Relaxed point defects in HfGeO4 (I41/amd)

Each is one defect in a periodic cell, named by the atoms that it adds and removes. Nearby atoms may have rearranged, and its site needn't be the most stable one. Unless it was free, the lattice is the bulk crystal's, which may come from another functional.

P in place of one Ge atom (Ge15Hf16O64P, charge +1), loosely relaxed in r2SCAN:
96
Lattice="6.6709 -6.6709 6.2582 6.6709 6.6709 6.2582 -6.6709 -6.6709 6.2582" pbc="T T T"
O -1.259 -1.704 2.687
O 1.26 -1.703 2.687
Ge 0 -1.672 3.915
Hf 3.36 1.668 3.872
O 3.345 -2.93 4.249
O 3.314 -0.407 4.246
O 0.001 -0.38 5.104
O 0 -2.917 5.152
Hf 0.001 -5.003 5.476
Ge 3.335 -1.668 5.476
O 2.068 1.668 5.736
O -4.622 -5.005 5.848
O -2.085 -5.003 5.8
O 2.085 -5.003 5.801
O 4.622 -5.004 5.847
O 4.585 1.667 5.802
O 2.074 -1.659 6.703
O 4.597 -1.689 6.706
Ge -3.33 -5.004 7.037
Ge 3.331 -5.004 7.038
Ge 3.309 1.668 7.007
Hf 0 -1.67 7.054
Hf 6.671 -1.644 7.081
Hf 6.67 4.98 7.082
O 0 -6.263 7.387
O 0 -3.743 7.388
O 6.672 0.412 7.371
O 6.672 2.922 7.369
O 6.671 -6.185 7.608
O 6.671 -3.83 7.6
O 3.305 0.415 8.244
O 3.305 2.92 8.244
O -3.302 -6.262 8.266
O 3.303 -6.262 8.266
O -3.301 -3.745 8.266
O 3.302 -3.744 8.266
Hf -3.328 -8.346 8.606
Hf 3.329 -8.346 8.604
Ge 0.001 -5.003 8.607
P 6.671 -5.005 8.606
Hf 3.329 -1.661 8.605
Ge 6.671 1.668 8.603
O 5.413 -1.636 8.944
O 7.93 -1.638 8.944
O -1.252 -8.369 8.966
O 1.253 -8.368 8.966
O -1.252 -1.637 8.966
O 1.253 -1.637 8.967
O 5.494 -5 9.609
O 7.85 -5 9.605
O -1.254 -5.004 9.841
O 1.255 -5.004 9.841
O 5.411 1.668 9.823
O 7.931 1.669 9.823
Hf 3.312 -5.003 10.128
Ge 0 -8.365 10.203
Ge 6.672 -1.663 10.173
Ge 0 -1.64 10.203
Hf 3.338 1.668 10.156
Hf 10.005 1.667 10.159
O 3.326 -9.601 10.507
O 3.359 -7.078 10.504
O 3.358 -2.929 10.504
O 9.986 -2.929 10.504
O 3.328 -0.406 10.507
O 10.014 -0.406 10.507
O 0 -7.09 11.41
O 6.671 -2.954 11.364
O 0.001 -2.916 11.409
O 6.671 -0.417 11.409
O 0 -9.606 11.474
O 0 -0.4 11.475
Hf -0.001 -11.674 11.712
Ge 3.337 -8.339 11.734
Hf 0 -5.003 11.734
Ge 3.337 -1.667 11.734
Ge 10.006 -1.667 11.734
Hf 6.671 -5.003 11.758
O 4.603 -5.003 11.995
O 2.088 -5.004 12.059
O 2.075 -8.361 12.965
O 4.597 -8.33 12.962
O 4.598 -1.676 12.962
O 8.745 -1.676 12.961
O 2.075 -1.646 12.965
O 11.268 -1.646 12.964
Ge 3.362 -5.003 13.266
Hf 6.672 -1.666 13.311
O 6.671 -6.25 13.623
O 6.671 -3.756 13.623
O 3.365 -6.256 14.503
O 3.366 -3.751 14.503
Hf 3.343 -8.332 14.865
Ge 6.671 -5.003 14.864
O 5.424 -5.003 16.104
O 7.918 -5.003 16.105

P in place of one Ge atom (Ge15Hf16O64P, charge -1), loosely relaxed in r2SCAN:
96
Lattice="6.6709 -6.6709 6.2582 6.6709 6.6709 6.2582 -6.6709 -6.6709 6.2582" pbc="T T T"
O -1.244 -1.7 2.676
O 1.277 -1.672 2.69
Ge 0.007 -1.677 3.907
Hf 3.425 1.669 3.907
O 3.335 -2.928 4.269
O 3.35 -0.412 4.272
O -0.034 -2.936 5.142
O 0.052 -0.428 5.125
Hf -0.12 -5.002 5.533
Ge 3.344 -1.674 5.494
O -4.63 -5.003 5.596
O 2.047 1.668 5.697
O 2.05 -5.002 5.841
O 4.595 -5.003 5.811
O 4.584 1.668 5.833
O -2.207 -5.002 5.874
O 2.083 -1.685 6.712
O 4.615 -1.7 6.708
Hf 0.004 -1.66 7.039
Ge 3.251 1.669 6.991
Ge -3.594 -5.002 7.098
Ge 3.34 -5.003 7.05
Hf 6.684 -1.676 7.074
Hf 6.684 5.014 7.074
O -0.027 -6.265 7.4
O -0.026 -3.74 7.401
O 6.676 0.402 7.399
O 6.675 2.935 7.399
O 6.776 -6.194 7.507
O 6.774 -3.813 7.503
P 7.615 -5.002 8.106
O 3.288 0.404 8.22
O 3.289 2.933 8.22
O -3.138 -6.285 8.295
O 3.342 -6.272 8.262
O -3.135 -3.72 8.295
O 3.342 -3.733 8.261
Hf -3.306 -8.32 8.621
Hf 3.341 -8.328 8.612
Ge 0.026 -5.002 8.625
Hf 3.341 -1.677 8.612
Ge 6.638 1.669 8.623
O 7.947 -1.666 8.947
O 5.427 -1.635 8.934
O -1.244 -8.382 8.969
O 1.264 -8.338 8.957
O 1.264 -1.666 8.957
O -1.244 -1.622 8.969
O 7.917 -5 9.636
O 1.28 -5.002 9.844
O 5.373 1.668 9.847
O -1.205 -5.003 9.891
O 5.407 -5.002 9.91
O 7.884 1.669 9.859
Hf 3.295 1.668 10.15
Ge 0.015 -8.339 10.189
Hf 3.48 -5.003 10.172
Ge 0.015 -1.666 10.189
Ge 6.678 -1.657 10.166
Hf 9.942 1.668 10.192
O 3.35 -9.591 10.479
O 3.338 -7.092 10.519
O 3.338 -2.913 10.519
O 10.02 -2.923 10.53
O 3.35 -0.414 10.479
O 10.005 -0.406 10.527
O -0.018 -9.6 11.423
O 0.014 -7.095 11.428
O 0.014 -2.91 11.427
O 6.723 -2.905 11.383
O -0.016 -0.405 11.423
O 6.638 -0.398 11.4
Hf 6.555 -5.002 11.542
Hf -0.04 -11.673 11.576
Ge 3.351 -8.357 11.734
Hf 0.024 -5.002 11.738
Ge 3.351 -1.648 11.734
Ge 10.016 -1.66 11.752
O 2.054 -5.003 12.102
O 4.573 -5.003 12.157
O 2.087 -8.417 12.962
O 4.603 -8.298 12.963
O 4.603 -1.706 12.963
O 2.087 -1.59 12.962
O 8.754 -1.649 12.97
O 11.286 -1.633 12.966
Ge 3.286 -5.003 13.337
Hf 6.676 -1.674 13.297
O 6.64 -6.286 13.601
O 6.639 -3.719 13.602
O 3.282 -6.268 14.552
O 3.283 -3.738 14.553
Ge 6.599 -5.002 14.773
Hf 3.365 -8.356 14.88
O 5.366 -5.003 16.048
O 7.862 -5.002 15.99

P in place of one Ge atom (Ge15Hf16O64P, atomic moments summing to 0.8 μB), loosely relaxed in r2SCAN:
96
Lattice="6.6709 -6.6709 6.2582 6.6709 6.6709 6.2582 -6.6709 -6.6709 6.2582" pbc="T T T"
O -1.242 -1.705 2.682
O 1.276 -1.7 2.684
Ge 0.017 -1.685 3.909
Hf 3.421 1.669 3.872
O 3.343 -2.934 4.252
O 3.333 -0.413 4.29
O 0.024 -0.387 5.082
O -0.01 -2.922 5.157
Hf -0.095 -5.002 5.503
Ge 3.344 -1.687 5.493
O -4.675 -5.013 5.575
O 2.072 1.669 5.733
O -2.167 -5.003 5.845
O 2.05 -5.002 5.812
O 4.602 -5.003 5.825
O 4.608 1.668 5.824
O 2.078 -1.684 6.712
O 4.61 -1.704 6.716
Ge 3.322 -5.002 7.024
Hf 0.004 -1.672 7.048
Ge 3.308 1.668 7.003
Ge -3.535 -4.996 7.087
Hf 6.688 -1.657 7.083
Hf 6.688 4.993 7.084
O -0.011 -6.265 7.402
O -0.011 -3.74 7.402
O 6.681 0.41 7.382
O 6.681 2.926 7.382
O 6.688 -6.187 7.603
O 6.688 -3.819 7.601
O 3.307 0.406 8.227
O 3.307 2.931 8.227
O 3.322 -6.257 8.266
O 3.322 -3.749 8.267
O -3.101 -6.285 8.357
O -3.09 -3.716 8.365
Hf -3.301 -8.312 8.626
Hf 3.342 -8.344 8.608
Ge 0.008 -5.002 8.617
P 6.71 -5.003 8.584
Hf 3.343 -1.662 8.607
Ge 6.652 1.668 8.616
O 5.43 -1.63 8.94
O 7.947 -1.635 8.942
O -1.225 -8.405 8.966
O 1.266 -8.359 8.963
O -1.224 -1.597 8.966
O 1.266 -1.647 8.963
O 5.531 -5.002 9.595
O 7.877 -5.001 9.602
O 1.286 -5.003 9.83
O 5.391 1.668 9.839
O 7.91 1.669 9.833
O -1.187 -5.004 9.905
Hf 3.337 -5.003 10.123
Ge 0.02 -8.356 10.203
Ge 0.021 -1.65 10.203
Ge 6.687 -1.649 10.168
Hf 3.299 1.667 10.167
Hf 9.97 1.669 10.152
O 3.347 -9.582 10.479
O 3.364 -7.077 10.509
O 3.364 -2.929 10.509
O 3.349 -0.425 10.477
O 10.014 -0.398 10.511
O 10.003 -2.92 10.551
O 6.695 -2.946 11.341
O 0.033 -7.09 11.419
O 0.033 -2.916 11.419
O 6.661 -0.412 11.416
O -0.012 -9.597 11.464
O -0.014 -0.409 11.465
Hf -0.007 -11.674 11.605
Ge 3.351 -8.351 11.735
Hf 6.688 -5.002 11.693
Ge 3.351 -1.655 11.734
Hf 0.024 -5.003 11.751
Ge 10.015 -1.645 11.752
O 4.615 -5.003 11.978
O 2.105 -5.003 12.055
O 2.092 -8.405 12.967
O 4.615 -8.314 12.954
O 4.614 -1.69 12.954
O 2.091 -1.601 12.966
O 8.749 -1.649 12.971
O 11.281 -1.63 12.975
Ge 3.38 -5.002 13.263
Hf 6.674 -1.662 13.306
O 6.646 -6.254 13.563
O 6.645 -3.75 13.563
O 3.363 -6.257 14.495
O 3.363 -3.746 14.494
Ge 6.609 -5.002 14.786
Hf 3.371 -8.361 14.886
O 7.875 -5.002 15.978
O 5.395 -5.003 16.062
